Relaxed structures from a DFT study of S substituting for Al at the coincidence interface of Al3Sc(111) with Ru(0001)

They can include metastable forms and reference structures, such as a clean host or a free molecule. Learned potentials proposed many of the starting structures, and made any amorphous part.

A periodic cell (Al53Ru52SSc18), relaxed in r2SCAN with the first 25 atoms held:
124
Lattice="8.6688 5.0049 0 -8.6688 5.0049 0 0 0 22.5399" pbc="T T T"
Ru -1.45 5.388 18.533
Ru 0.716 7.213 18.533
Ru -1.947 8.177 18.533
Ru -0.723 2.644 18.589
Ru -3.371 3.463 18.593
Ru 3.981 3.914 18.589
Ru -5.94 4.21 18.589
Ru 1.167 4.574 18.629
Ru 6.015 5.798 18.593
Ru -3.961 6.318 18.629
Ru 3.344 6.512 18.593
Ru 0.113 9.886 18.629
Ru 1.996 1.921 18.665
Al 3.461 2.65 20.705
Al -2.259 2.723 20.696
Al 0.632 2.825 20.705
Al 4.818 5.204 20.696
Al -6.774 5.293 20.705
Al 3.428 7.845 20.696
Al -0.73 5.262 20.84
Al -2.417 7.616 20.84
Al 0.465 7.9 20.84
Sc -3.724 5.145 20.895
Sc 7.648 5.263 20.895
Sc 2.064 5.365 20.895
Al 0.536 0.975 0.649
Al -3.797 3.451 0.65
Al 1.977 3.473 0.633
Al -5.259 5.972 0.645
Sc -0.904 3.452 0.663
Sc 4.84 3.463 0.661
Al -2.331 5.967 0.682
Al 0.529 5.997 0.688
Al 3.434 5.987 0.688
Al 6.282 5.975 0.677
Al -0.934 8.466 0.668
Sc 1.989 8.492 0.661
Al -0.928 1.735 3.032
Sc 1.961 1.73 3.01
Al -5.262 4.231 3.027
Al -2.364 4.228 3.043
Al 0.512 4.228 3.036
Al 3.399 4.227 3.029
Al 6.277 4.221 3.028
Al -3.822 6.731 3.036
Sc -0.931 6.733 3.035
Sc 4.849 6.738 3.023
Al 0.519 9.234 3.017
Al 1.958 6.742 3.051
Al -2.377 2.491 5.398
Al 0.486 2.494 5.394
Al 3.378 2.48 5.41
Al -6.715 4.968 5.371
Sc -3.844 4.976 5.418
Al -0.953 4.966 5.412
Sc 1.939 4.985 5.419
Al 4.821 4.96 5.364
Sc 7.73 4.972 5.37
Al -2.399 7.481 5.404
Al 0.505 7.478 5.4
Al 3.396 7.478 5.411
Al 0.521 0.72 7.638
Al 6.248 5.713 7.597
Al -3.874 3.228 7.813
Sc 4.835 3.244 7.786
Al 1.922 3.275 7.786
Al -5.307 5.749 7.804
Al -2.454 5.731 7.768
Al 0.492 5.732 7.778
Al 3.384 5.727 7.795
Sc 1.926 8.231 7.767
Al -0.946 8.253 7.761
Sc -0.993 3.223 7.867
S -0.981 1.321 9.784
Sc 1.711 1.635 10.096
Sc 5.083 6.343 10.06
Sc -0.991 6.477 10.051
Al -2.739 4.117 10.234
Al 0.613 8.979 10.245
Al -5.433 3.939 10.259
Al 3.529 3.934 10.294
Al 6.47 3.858 10.25
Al 0.3 4.12 10.344
Al 1.966 6.386 10.259
Al -3.958 6.499 10.27
Ru -1.082 1.23 12.296
Ru -4.357 4.745 12.328
Ru -7.101 5.353 12.337
Ru 0.3 5.838 12.343
Ru -2.452 6.686 12.33
Ru 3.541 2.386 12.362
Ru 0.927 3.097 12.44
Ru -1.654 3.939 12.393
Ru 5.478 4.362 12.394
Ru 2.891 5.133 12.357
Ru 4.889 7.113 12.404
Ru 2.244 7.77 12.368
Ru -0.507 8.506 12.353
Ru 0.016 0.043 14.409
Ru -0.655 2.693 14.434
Ru -1.332 5.466 14.426
Ru 6.014 5.842 14.43
Ru -3.996 6.242 14.449
Ru 0.68 7.358 14.432
Ru -2.025 8.158 14.436
Ru 2.022 1.925 14.469
Ru -3.299 3.548 14.457
Ru 3.968 3.898 14.462
Ru -5.96 4.288 14.451
Ru 1.337 4.646 14.459
Ru 3.345 6.595 14.461
Ru -1.078 1.142 16.516
Ru 3.544 2.351 16.532
Ru 0.879 3.072 16.521
Ru -1.773 3.867 16.51
Ru 5.544 4.29 16.512
Ru -4.428 4.697 16.522
Ru 2.848 5.018 16.521
Ru -7.095 5.402 16.521
Ru 0.199 5.782 16.481
Ru -2.453 6.611 16.488
Ru 4.899 6.963 16.503
Ru 2.241 7.723 16.511
Ru -0.416 8.492 16.478

A periodic cell (Al53Ru52SSc18), relaxed in r2SCAN with the first 25 atoms held:
124
Lattice="8.6688 5.0049 0 -8.6688 5.0049 0 0 0 22.5399" pbc="T T T"
Ru -1.45 5.388 18.533
Ru 0.716 7.213 18.533
Ru -1.947 8.177 18.533
Ru -0.723 2.644 18.589
Ru -3.371 3.463 18.593
Ru 3.981 3.914 18.589
Ru -5.94 4.21 18.589
Ru 1.167 4.574 18.629
Ru 6.015 5.798 18.593
Ru -3.961 6.318 18.629
Ru 3.344 6.512 18.593
Ru 0.113 9.886 18.629
Ru 1.996 1.921 18.665
Al 3.461 2.65 20.705
Al -2.259 2.723 20.696
Al 0.632 2.825 20.705
Al 4.818 5.204 20.696
Al -6.774 5.293 20.705
Al 3.428 7.845 20.696
Al -0.73 5.262 20.84
Al -2.417 7.616 20.84
Al 0.465 7.9 20.84
Sc -3.724 5.145 20.895
Sc 7.648 5.263 20.895
Sc 2.064 5.365 20.895
Al 0.636 1.01 0.639
Al -3.687 3.486 0.648
Al 2.088 3.508 0.634
Al -5.156 6.014 0.65
Sc -0.79 3.492 0.653
Sc 4.95 3.506 0.665
Al -2.23 6.005 0.666
Al 0.632 6.038 0.685
Al 3.543 6.026 0.665
Al 6.396 6.016 0.694
Al -0.827 8.51 0.675
Sc 2.096 8.531 0.658
Al -0.747 1.793 3.025
Sc 2.137 1.793 3.012
Al -5.092 4.29 3.02
Al -2.177 4.284 3.023
Al 0.701 4.293 3.021
Al 3.586 4.289 3.036
Al 6.465 4.293 3.038
Al -3.641 6.798 3.027
Sc -0.749 6.8 3.02
Al 2.138 6.801 3.042
Sc 5.026 6.796 3.017
Al 0.696 9.299 3.024
Al -2.12 2.568 5.37
Al 0.755 2.575 5.399
Al 3.648 2.571 5.4
Al -6.469 5.068 5.385
Sc -3.589 5.062 5.372
Al -0.682 5.052 5.357
Sc 2.202 5.07 5.423
Al 5.096 5.068 5.406
Sc 7.996 5.069 5.399
Al -2.15 7.593 5.376
Al 0.748 7.565 5.407
Al 3.628 7.567 5.381
Al -2.085 5.9 7.585
Al -3.565 3.33 7.657
Al -4.96 5.823 7.749
Al 6.615 5.843 7.709
Al 0.794 0.851 7.775
Sc 5.162 3.332 7.804
Sc -0.63 3.381 7.785
Al 2.278 3.379 7.786
Al 3.726 5.835 7.814
Al 0.82 5.855 7.802
Sc 2.249 8.344 7.766
Al -0.636 8.366 7.808
S -2.023 4.032 9.843
Sc 2.316 1.614 10.057
Sc -0.833 6.416 10.072
Sc 5.463 6.703 10.068
Al 2.359 6.546 10.243
Al -0.351 1.777 10.274
Al -5.123 3.929 10.252
Al 3.907 4.072 10.3
Al 6.747 4.118 10.283
Al 1.073 4.265 10.285
Al -3.669 6.469 10.299
Al 0.847 9.019 10.28
Ru -1.864 3.892 12.302
Ru 2.785 5.059 12.32
Ru -7.207 5.411 12.337
Ru 0.219 5.789 12.34
Ru -0.532 8.489 12.348
Ru -1.262 1.129 12.388
Ru 3.534 2.385 12.356
Ru 0.798 3.017 12.358
Ru 5.444 4.331 12.389
Ru -4.475 4.772 12.404
Ru -2.47 6.643 12.42
Ru 4.694 7.076 12.388
Ru 2.115 7.793 12.389
Ru -0.025 0.023 14.444
Ru 1.965 1.942 14.449
Ru -0.748 2.704 14.405
Ru -3.376 3.518 14.435
Ru -6.032 4.295 14.448
Ru 1.265 4.602 14.436
Ru -1.374 5.401 14.409
Ru 0.612 7.325 14.44
Ru 3.926 3.898 14.458
Ru 5.908 5.821 14.468
Ru -4.047 6.244 14.475
Ru 3.257 6.561 14.465
Ru -2.056 8.167 14.46
Ru -1.117 1.146 16.506
Ru 3.506 2.354 16.534
Ru 0.837 3.061 16.513
Ru -1.817 3.852 16.51
Ru 5.509 4.278 16.523
Ru -4.459 4.683 16.521
Ru 2.803 5.003 16.523
Ru -7.119 5.413 16.523
Ru 0.166 5.757 16.481
Ru -2.468 6.598 16.485
Ru 4.848 6.964 16.509
Ru 2.203 7.72 16.512
Ru -0.442 8.481 16.483

A periodic cell (Al53Ru52SSc18), relaxed in r2SCAN with the first 25 atoms held:
124
Lattice="8.6688 5.0049 0 -8.6688 5.0049 0 0 0 22.5399" pbc="T T T"
Ru -1.45 5.388 18.533
Ru 0.716 7.213 18.533
Ru -1.947 8.177 18.533
Ru -0.723 2.644 18.589
Ru -3.371 3.463 18.593
Ru 3.981 3.914 18.589
Ru -5.94 4.21 18.589
Ru 1.167 4.574 18.629
Ru 6.015 5.798 18.593
Ru -3.961 6.318 18.629
Ru 3.344 6.512 18.593
Ru 0.113 9.886 18.629
Ru 1.996 1.921 18.665
Al 3.461 2.65 20.705
Al -2.259 2.723 20.696
Al 0.632 2.825 20.705
Al 4.818 5.204 20.696
Al -6.774 5.293 20.705
Al 3.428 7.845 20.696
Al -0.73 5.262 20.84
Al -2.417 7.616 20.84
Al 0.465 7.9 20.84
Sc -3.724 5.145 20.895
Sc 7.648 5.263 20.895
Sc 2.064 5.365 20.895
Al 0.623 1.129 0.63
Al 2.072 3.613 0.643
Al -3.704 3.604 0.676
Sc -0.807 3.61 0.659
Sc 4.935 3.623 0.66
Al -5.16 6.125 0.654
Al -2.255 6.113 0.677
Al 3.525 6.146 0.652
Al 6.381 6.135 0.678
Al 0.612 6.155 0.674
Al -0.844 8.617 0.686
Sc 2.076 8.653 0.658
Al -0.777 1.989 3.029
Sc 2.11 1.978 3.016
Al -5.106 4.488 3.035
Al -2.227 4.484 3.041
Al 0.659 4.48 3.029
Al 3.559 4.471 3.023
Al 6.435 4.471 3.035
Sc -0.779 6.989 3.031
Al 2.111 7.01 3.041
Sc 4.999 6.975 3.007
Al 0.673 9.49 3.031
Al -3.67 6.976 3.053
Al -2.156 2.821 5.334
Al 3.581 7.827 5.349
Al 3.61 2.838 5.399
Al 0.711 2.858 5.406
Al -6.496 5.344 5.41
Sc 2.154 5.344 5.387
Al 5.05 5.33 5.374
Al -0.736 5.355 5.389
Sc 7.945 5.355 5.397
Al -2.191 7.855 5.39
Al 0.723 7.859 5.406
Sc -3.61 5.309 5.511
Al -2.114 1.229 7.744
Sc 5.105 3.743 7.748
Al 3.684 6.195 7.72
Al 0.725 1.277 7.781
Sc -6.356 3.727 7.788
Sc -0.818 3.807 7.757
Al 2.179 3.797 7.777
Al 0.817 6.235 7.762
Al -5.053 6.34 7.84
Al -0.651 8.85 7.797
Al -2.074 6.396 7.851
S -3.53 4.34 7.954
Sc -3.506 2.627 9.857
Sc 2.184 2.142 10.109
Al 2.428 6.831 10.124
Sc -0.484 7.232 10.075
Al 0.907 4.642 10.243
Al 3.918 4.629 10.224
Al 6.549 4.826 10.226
Al -0.704 2.413 10.258
Al -8.225 4.859 10.257
Al -3.56 7.229 10.273
Al -1.908 4.983 10.386
Al -5.692 4.424 10.456
Ru -1.167 1.083 12.311
Ru 0.81 3.051 12.339
Ru 2.72 5.018 12.304
Ru 0.102 5.739 12.349
Ru 4.78 6.809 12.322
Ru -0.517 8.51 12.35
Ru 3.564 2.303 12.357
Ru -1.857 3.688 12.407
Ru 5.477 4.161 12.372
Ru -4.361 4.595 12.402
Ru -7.1 5.397 12.392
Ru -2.461 6.513 12.379
Ru 2.119 7.714 12.389
Ru 3.923 3.85 14.44
Ru -5.996 4.231 14.446
Ru 1.261 4.579 14.442
Ru -1.386 5.329 14.448
Ru 5.965 5.747 14.434
Ru 3.274 6.527 14.426
Ru 0.611 7.289 14.431
Ru -2.025 8.079 14.444
Ru -0.001 9.991 14.45
Ru 1.979 1.928 14.457
Ru -0.688 2.634 14.453
Ru -3.379 3.398 14.463
Ru -4.044 6.173 14.459
Ru -1.104 1.108 16.514
Ru 3.519 2.328 16.529
Ru 0.856 3.046 16.529
Ru -1.815 3.805 16.516
Ru 5.522 4.242 16.509
Ru -4.45 4.647 16.523
Ru 2.813 4.986 16.511
Ru -7.103 5.387 16.523
Ru 0.173 5.736 16.487
Ru -2.472 6.565 16.485
Ru 4.858 6.898 16.505
Ru 2.214 7.685 16.509
Ru -0.43 8.451 16.487

A periodic cell (Al53Ru52SSc18), relaxed in r2SCAN with the first 25 atoms held:
124
Lattice="8.6688 5.0049 0 -8.6688 5.0049 0 0 0 22.5399" pbc="T T T"
Ru -1.45 5.388 18.533
Ru 0.716 7.213 18.533
Ru -1.947 8.177 18.533
Ru -0.723 2.644 18.589
Ru -3.371 3.463 18.593
Ru 3.981 3.914 18.589
Ru -5.94 4.21 18.589
Ru 1.167 4.574 18.629
Ru 6.015 5.798 18.593
Ru -3.961 6.318 18.629
Ru 3.344 6.512 18.593
Ru 0.113 9.886 18.629
Ru 1.996 1.921 18.665
Al 3.461 2.65 20.705
Al -2.259 2.723 20.696
Al 0.632 2.825 20.705
Al 4.818 5.204 20.696
Al -6.774 5.293 20.705
Al 3.428 7.845 20.696
Al -0.73 5.262 20.84
Al -2.417 7.616 20.84
Al 0.465 7.9 20.84
Sc -3.724 5.145 20.895
Sc 7.648 5.263 20.895
Sc 2.064 5.365 20.895
Al 0.538 1.121 0.636
Al 1.988 3.611 0.64
Al -5.245 6.117 0.64
Al -3.792 3.599 0.68
Sc -0.897 3.6 0.66
Sc 4.85 3.618 0.652
Al -2.336 6.107 0.681
Al 0.534 6.142 0.675
Al 3.445 6.144 0.662
Al 6.294 6.127 0.666
Al -0.931 8.603 0.675
Sc 1.99 8.641 0.654
Al -0.923 1.978 3.029
Sc 1.966 1.968 3.006
Al -5.247 4.474 3.031
Al 0.518 4.467 3.027
Al 3.42 4.48 3.011
Al 6.287 4.454 3.039
Al -3.81 6.958 3.024
Sc -0.921 6.966 3.028
Al 1.975 6.995 3.042
Sc 4.864 6.977 3.029
Al 0.516 9.468 3.008
Al -2.368 4.47 3.059
Al 3.402 2.884 5.291
Al -6.767 5.295 5.299
Al -2.37 2.828 5.397
Al 0.515 2.823 5.398
Al -0.935 5.304 5.384
Sc 1.978 5.326 5.395
Al 4.865 5.327 5.407
Sc 7.744 5.311 5.394
Al -2.379 7.813 5.389
Al 0.53 7.817 5.394
Al 3.416 7.831 5.409
Sc -3.881 5.357 5.515
Sc 4.826 3.524 7.739
Al 1.924 3.765 7.748
S -5.259 6.117 7.675
Al 0.572 6.181 7.746
Al -0.906 8.671 7.749
Al 0.368 1.175 7.763
Al -3.785 3.569 7.785
Sc -0.947 3.689 7.77
Al 3.448 6.131 7.768
Al 6.285 6.146 7.754
Al -2.271 6.156 7.78
Sc 2.017 8.755 7.76
Sc 2.162 1.857 9.867
Sc -0.844 6.978 10.047
Sc 4.901 6.979 10.111
Al -0.806 2.22 10.246
Al 3.606 4.321 10.178
Al 6.551 4.609 10.159
Al -2.607 4.665 10.224
Al 1.991 6.657 10.193
Al 0.497 9.567 10.221
Al 0.624 4.411 10.253
Al -5.603 4.15 10.39
Al -3.628 7.182 10.355
Ru -1.159 1.02 12.325
Ru 3.515 2.332 12.326
Ru 0.874 2.992 12.309
Ru 5.484 4.21 12.341
Ru 2.826 5.071 12.345
Ru -7.049 5.379 12.326
Ru 0.242 5.797 12.328
Ru -0.466 8.445 12.318
Ru -1.77 3.745 12.358
Ru -4.323 4.614 12.358
Ru -2.387 6.467 12.357
Ru 2.273 7.701 12.409
Ru 4.899 6.897 12.556
Ru -0.653 2.628 14.431
Ru 3.952 3.843 14.434
Ru -5.966 4.253 14.446
Ru 1.305 4.567 14.426
Ru -1.318 5.34 14.427
Ru -4.017 6.187 14.438
Ru 0.666 7.307 14.426
Ru -2.005 8.075 14.414
Ru 0.046 9.981 14.432
Ru 2.004 1.907 14.456
Ru -3.312 3.47 14.484
Ru 6.02 5.724 14.486
Ru 3.314 6.521 14.498
Ru -1.066 1.103 16.517
Ru 3.537 2.326 16.526
Ru 0.874 3.04 16.523
Ru -1.77 3.82 16.517
Ru 5.536 4.223 16.515
Ru -4.433 4.668 16.524
Ru 2.828 4.969 16.521
Ru -7.084 5.385 16.525
Ru 0.202 5.742 16.475
Ru -2.449 6.565 16.472
Ru 4.893 6.918 16.519
Ru 2.228 7.704 16.518
Ru -0.418 8.451 16.476

A periodic cell (Al53Ru52SSc18), relaxed in r2SCAN with the first 25 atoms held:
124
Lattice="8.6688 5.0049 0 -8.6688 5.0049 0 0 0 22.5399" pbc="T T T"
Ru -1.45 5.388 18.533
Ru 0.716 7.213 18.533
Ru -1.947 8.177 18.533
Ru -0.723 2.644 18.589
Ru -3.371 3.463 18.593
Ru 3.981 3.914 18.589
Ru -5.94 4.21 18.589
Ru 1.167 4.574 18.629
Ru 6.015 5.798 18.593
Ru -3.961 6.318 18.629
Ru 3.344 6.512 18.593
Ru 0.113 9.886 18.629
Ru 1.996 1.921 18.665
Al 3.461 2.65 20.705
Al -2.259 2.723 20.696
Al 0.632 2.825 20.705
Al 4.818 5.204 20.696
Al -6.774 5.293 20.705
Al 3.428 7.845 20.696
Al -0.73 5.262 20.84
Al -2.417 7.616 20.84
Al 0.465 7.9 20.84
Sc -3.724 5.145 20.895
Sc 7.648 5.263 20.895
Sc 2.064 5.365 20.895
Al 0.542 1.114 0.637
Al 1.987 3.601 0.647
Al -5.248 6.105 0.643
Al -3.794 3.576 0.671
Sc -0.896 3.585 0.66
Sc 4.848 3.601 0.659
Al -2.333 6.093 0.671
Al 0.541 6.126 0.677
Al 3.439 6.119 0.677
Al 6.293 6.109 0.67
Al -0.929 8.595 0.671
Sc 1.991 8.629 0.657
Sc 1.974 1.947 3.019
Al -0.91 1.963 3.036
Al -5.27 4.432 3.035
Al -2.371 4.434 3.017
Al 6.287 4.441 3.041
Al 0.543 4.452 3.04
Al 1.973 6.94 3.049
Sc 4.861 6.945 3.034
Al -3.816 6.957 3.03
Sc -0.925 6.951 3.016
Al 0.524 9.469 3.002
Al 3.409 4.449 3.053
Al -0.992 5.285 5.31
Al 0.495 7.849 5.3
Al -2.361 2.788 5.422
Al 0.548 2.799 5.422
Al 3.428 2.785 5.395
Al -6.7 5.276 5.411
Sc -3.825 5.266 5.39
Al 4.869 5.277 5.403
Sc 7.763 5.306 5.392
Al -2.37 7.795 5.383
Al 3.416 7.756 5.42
Sc 1.928 5.308 5.526
S 0.258 6.254 7.424
Al -2.524 6.106 7.723
Al -0.952 8.767 7.716
Al 0.542 1.133 7.781
Al -3.825 3.594 7.782
Al 2.083 3.566 7.817
Sc 4.94 3.601 7.763
Sc -0.834 3.788 7.767
Al -5.29 6.045 7.753
Al 3.549 6.05 7.827
Al 6.362 6.197 7.773
Sc 1.895 8.413 7.762
Sc -0.764 6.878 9.827
Sc 2.041 1.898 10.098
Sc 4.972 6.95 10.139
Al -0.818 2.198 10.218
Al -5.431 4.287 10.191
Al 6.609 4.488 10.219
Al -2.455 4.604 10.19
Al 2.08 6.638 10.238
Al -3.733 6.926 10.244
Al 0.597 9.378 10.227
Al 3.739 4.26 10.261
Al 0.687 4.389 10.287
Ru -1.164 1.044 12.338
Ru 3.557 2.347 12.336
Ru 0.847 2.998 12.344
Ru -4.326 4.617 12.331
Ru -7.038 5.353 12.328
Ru 0.243 5.831 12.293
Ru -2.376 6.492 12.297
Ru -0.506 8.436 12.289
Ru -1.773 3.732 12.376
Ru 5.487 4.253 12.386
Ru 2.83 5.071 12.354
Ru 2.299 7.742 12.395
Ru 4.89 6.915 12.572
Ru -0.658 2.627 14.447
Ru -5.953 4.265 14.449
Ru 1.297 4.581 14.425
Ru -1.317 5.362 14.403
Ru -3.999 6.185 14.424
Ru 0.671 7.316 14.407
Ru -2.012 8.07 14.411
Ru 0.042 9.979 14.42
Ru 2.008 1.907 14.45
Ru -3.316 3.486 14.493
Ru 3.953 3.848 14.453
Ru 6.02 5.731 14.495
Ru 3.298 6.53 14.499
Ru -1.063 1.103 16.522
Ru 3.539 2.322 16.526
Ru 0.875 3.044 16.523
Ru -1.769 3.832 16.517
Ru 5.539 4.225 16.518
Ru -4.433 4.676 16.526
Ru 2.824 4.973 16.525
Ru -7.088 5.385 16.523
Ru 0.199 5.751 16.469
Ru -2.447 6.565 16.469
Ru 4.889 6.923 16.518
Ru 2.225 7.711 16.517
Ru -0.418 8.451 16.468

A periodic cell (Al53Ru52SSc18), relaxed in r2SCAN with the first 25 atoms held:
124
Lattice="8.6688 5.0049 0 -8.6688 5.0049 0 0 0 22.5399" pbc="T T T"
Ru -1.45 5.388 18.533
Ru 0.716 7.213 18.533
Ru -1.947 8.177 18.533
Ru -0.723 2.644 18.589
Ru -3.371 3.463 18.593
Ru 3.981 3.914 18.589
Ru -5.94 4.21 18.589
Ru 1.167 4.574 18.629
Ru 6.015 5.798 18.593
Ru -3.961 6.318 18.629
Ru 3.344 6.512 18.593
Ru 0.113 9.886 18.629
Ru 1.996 1.921 18.665
Al 3.461 2.65 20.705
Al -2.259 2.723 20.696
Al 0.632 2.825 20.705
Al 4.818 5.204 20.696
Al -6.774 5.293 20.705
Al 3.428 7.845 20.696
Al -0.73 5.262 20.84
Al -2.417 7.616 20.84
Al 0.465 7.9 20.84
Sc -3.724 5.145 20.895
Sc 7.648 5.263 20.895
Sc 2.064 5.365 20.895
Al 0.483 1.17 0.638
Al 1.926 3.654 0.647
Al -5.302 6.162 0.629
Al 6.238 6.167 0.65
Al -3.853 3.635 0.679
Sc -0.957 3.643 0.658
Sc 4.791 3.664 0.657
Al -2.39 6.154 0.68
Al 0.481 6.186 0.664
Al 3.384 6.186 0.67
Al -0.986 8.648 0.68
Sc 1.929 8.692 0.654
Al -1.011 2.042 3.025
Sc 1.878 2.041 3.01
Al -5.351 4.541 3.013
Al -2.445 4.534 3.033
Al 0.438 4.542 3.014
Al 3.328 4.539 3.029
Al 6.204 4.536 3.035
Al -3.901 7.049 3.016
Sc -1.009 7.045 3.028
Sc 4.77 7.037 3.017
Al 1.878 7.06 3.028
Al 0.429 9.55 3.024
Al -2.504 2.924 5.385
Al 0.386 2.931 5.392
Al 3.287 2.928 5.394
Al -6.842 5.429 5.393
Sc -3.951 5.417 5.355
Al -1.064 5.426 5.394
Sc 1.817 5.429 5.381
Al 4.721 5.415 5.408
Sc 7.611 5.442 5.408
Al -2.513 7.942 5.386
Al 0.379 7.938 5.4
Al 3.257 7.934 5.36
Al -4.014 3.823 7.698
Al 1.804 3.816 7.738
Al -5.429 6.263 7.699
Al -2.542 6.275 7.688
Al 3.235 6.311 7.677
Al 0.35 1.322 7.798
Sc -1.124 3.813 7.754
Al 0.33 6.293 7.79
Al 6.115 6.349 7.78
Sc 1.766 8.799 7.773
Al -1.102 8.868 7.76
Sc 4.716 3.768 7.859
Al 3.155 4.88 9.952
Sc 4.463 7.37 10.031
Sc 1.99 2.225 10.101
Sc -1.432 7.329 10.088
Al 0.334 4.628 10.209
Al -2.771 4.821 10.239
Al -1.05 2.423 10.269
Al -5.75 4.57 10.312
Al 6.182 5.181 10.292
Al 1.42 7.157 10.266
Al 0.217 9.804 10.264
S 4.728 2.966 10.417
Ru -1.051 1.026 12.326
Ru 0.836 3.058 12.316
Ru -0.306 8.388 12.337
Ru 3.615 2.253 12.381
Ru -1.76 3.774 12.354
Ru 5.543 4.077 12.378
Ru -4.345 4.544 12.354
Ru 2.873 4.995 12.377
Ru -7.054 5.358 12.351
Ru 0.246 5.791 12.361
Ru -2.424 6.392 12.366
Ru 4.963 6.759 12.405
Ru 2.374 7.696 12.424
Ru 2.003 1.896 14.436
Ru -0.65 2.624 14.438
Ru 3.975 3.825 14.447
Ru 1.33 4.56 14.43
Ru -1.326 5.34 14.424
Ru 0.733 7.281 14.45
Ru -1.938 8.034 14.427
Ru 0.06 9.955 14.446
Ru -3.303 3.399 14.45
Ru -5.952 4.237 14.457
Ru 6.057 5.71 14.467
Ru -3.988 6.138 14.466
Ru 3.376 6.493 14.475
Ru -1.059 1.094 16.52
Ru 3.544 2.309 16.524
Ru 0.883 3.037 16.523
Ru -1.775 3.809 16.512
Ru 5.563 4.216 16.508
Ru -4.417 4.634 16.52
Ru 2.844 4.968 16.527
Ru -7.074 5.382 16.528
Ru 0.209 5.728 16.482
Ru -2.437 6.555 16.483
Ru 4.912 6.897 16.515
Ru 2.264 7.685 16.518
Ru -0.393 8.437 16.49

A periodic cell (Al53Ru52SSc18), relaxed in r2SCAN with the first 25 atoms held:
124
Lattice="8.6688 5.0049 0 -8.6688 5.0049 0 0 0 22.5399" pbc="T T T"
Ru -1.45 5.388 18.533
Ru 0.716 7.213 18.533
Ru -1.947 8.177 18.533
Ru -0.723 2.644 18.589
Ru -3.371 3.463 18.593
Ru 3.981 3.914 18.589
Ru -5.94 4.21 18.589
Ru 1.167 4.574 18.629
Ru 6.015 5.798 18.593
Ru -3.961 6.318 18.629
Ru 3.344 6.512 18.593
Ru 0.113 9.886 18.629
Ru 1.996 1.921 18.665
Al 3.461 2.65 20.705
Al -2.259 2.723 20.696
Al 0.632 2.825 20.705
Al 4.818 5.204 20.696
Al -6.774 5.293 20.705
Al 3.428 7.845 20.696
Al -0.73 5.262 20.84
Al -2.417 7.616 20.84
Al 0.465 7.9 20.84
Sc -3.724 5.145 20.895
Sc 7.648 5.263 20.895
Sc 2.064 5.365 20.895
Al 0.593 1.041 0.643
Al 2.04 3.536 0.643
Al -3.735 3.518 0.666
Sc -0.841 3.521 0.669
Sc 4.901 3.534 0.662
Al -5.198 6.041 0.651
Al -2.278 6.03 0.677
Al 6.347 6.045 0.686
Al 0.586 6.065 0.684
Al 3.495 6.055 0.673
Al -0.874 8.53 0.675
Sc 2.051 8.561 0.66
Al -0.828 1.843 3.041
Sc 2.058 1.838 3.021
Al -5.163 4.34 3.032
Al 0.615 4.336 3.046
Al 3.502 4.336 3.033
Al 6.381 4.328 3.036
Al -3.721 6.838 3.034
Sc -0.829 6.836 3.031
Al 2.062 6.848 3.047
Sc 4.95 6.843 3.033
Al 0.621 9.34 3.02
Al -2.26 4.332 3.056
Al -2.228 2.648 5.421
Al 0.622 2.646 5.426
Al 3.526 2.635 5.407
Al -6.587 5.143 5.401
Sc -3.705 5.139 5.418
Al -0.804 5.115 5.429
Sc 2.1 5.138 5.426
Al 4.986 5.139 5.399
Sc 7.873 5.114 5.364
Al -2.257 7.634 5.386
Al 0.652 7.625 5.39
Al 3.536 7.641 5.41
Al 0.643 0.923 7.711
Al 6.484 5.913 7.675
Al -0.771 8.439 7.74
Al -3.692 3.448 7.785
Al 2.12 3.467 7.798
Sc 5.026 3.451 7.758
Al -5.128 5.935 7.804
Al -2.254 5.94 7.759
Al 0.692 5.924 7.774
Al 3.61 5.94 7.809
Sc 2.085 8.429 7.756
Sc -0.798 3.433 7.979
Sc 1.949 1.808 10.102
Sc -0.767 6.738 10.053
Sc 5.428 6.767 10.089
Al -5.346 4.173 10.221
Al 3.767 4.249 10.245
Al 6.661 4.236 10.2
Al -2.675 4.618 10.221
Al 2.336 6.688 10.216
Al 0.97 4.496 10.28
Al -3.783 6.925 10.254
Al 0.704 9.203 10.26
S -0.766 2.657 10.591
Ru -1.163 1.074 12.212
Ru 3.517 2.386 12.339
Ru 0.863 3.062 12.343
Ru 2.792 5.093 12.345
Ru -7.092 5.372 12.347
Ru -2.441 6.56 12.334
Ru -0.525 8.477 12.325
Ru -1.784 3.867 12.357
Ru 5.453 4.314 12.351
Ru -4.373 4.695 12.365
Ru 0.204 5.816 12.359
Ru 4.746 6.985 12.449
Ru 2.177 7.793 12.402
Ru -0.006 0.021 14.418
Ru 3.941 3.885 14.443
Ru 1.278 4.604 14.45
Ru -1.36 5.404 14.43
Ru 5.993 5.791 14.422
Ru -4.031 6.226 14.444
Ru 0.635 7.333 14.439
Ru -2.049 8.123 14.419
Ru 1.98 1.934 14.453
Ru -0.692 2.653 14.461
Ru -3.341 3.487 14.452
Ru -5.983 4.282 14.46
Ru 3.27 6.554 14.486
Ru -1.097 1.121 16.516
Ru 3.523 2.345 16.525
Ru 0.86 3.055 16.524
Ru -1.797 3.841 16.515
Ru 5.53 4.268 16.507
Ru -4.44 4.681 16.519
Ru 2.816 4.991 16.523
Ru -7.102 5.401 16.528
Ru 0.179 5.76 16.491
Ru -2.467 6.594 16.477
Ru 4.876 6.935 16.513
Ru 2.216 7.718 16.518
Ru -0.44 8.48 16.472
